Relaxed crystal structures

Zr3Te2S4 (P-3m1), relaxed in HSE06+D3:
{"group": "P-3m1", "cell": {"a": 3.684, "c": 17.889}, "sites": [["Zr", "1a", 0, 0, 0], ["Zr", "2c", 0, 0, 0.3439], ["Te", "2d", "1/3", "2/3", 0.105], ["S", "2d", "1/3", "2/3", 0.7358], ["S", "2d", "1/3", "2/3", 0.4228]]}

Sb3Te2S (P-3m1), relaxed in HSE06+D3:
{"group": "P-3m1", "cell": {"a": 4.126, "c": 22.562}, "sites": [["Sb", "2c", 0, 0, 0.1365], ["Sb", "2d", "1/3", "2/3", 0.2782], ["Sb", "2d", "1/3", "2/3", 0.5348], ["Te", "2c", 0, 0, 0.3544], ["Te", "2d", "1/3", "2/3", 0.0605], ["S", "2d", "1/3", "2/3", 0.7924]]}

Cu3TaTeSe2S (Cm), relaxed in HSE06+D3:
{"group": "Cm", "cell": {"a": 7.874, "b": 7.938, "c": 5.609, "beta": 92.25}, "sites": [["Cu", "2a", 0, 0, 0], ["Cu", "4b", 0.2448, 0.2436, 0.4949], ["Ta", "2a", 0.9916, 0, 0.4992], ["Te", "2a", 0.7158, 0, 0.2164], ["Se", "4b", 0.4994, 0.2498, 0.749], ["S", "2a", 0.2275, 0, 0.27]]}

Cu3TaTeSe2S (Cm), relaxed in r2SCAN:
{"group": "Cm", "cell": {"a": 8.033, "b": 8.074, "c": 5.712, "beta": 92.48}, "sites": [["Cu", "2a", 0, 0, 0], ["Cu", "4b", 0.2443, 0.2432, 0.4933], ["Ta", "2a", 0.992, 0, 0.4983], ["Te", "2a", 0.7204, 0, 0.2189], ["Se", "4b", 0.4995, 0.2533, 0.7441], ["S", "2a", 0.2236, 0, 0.2729]]}
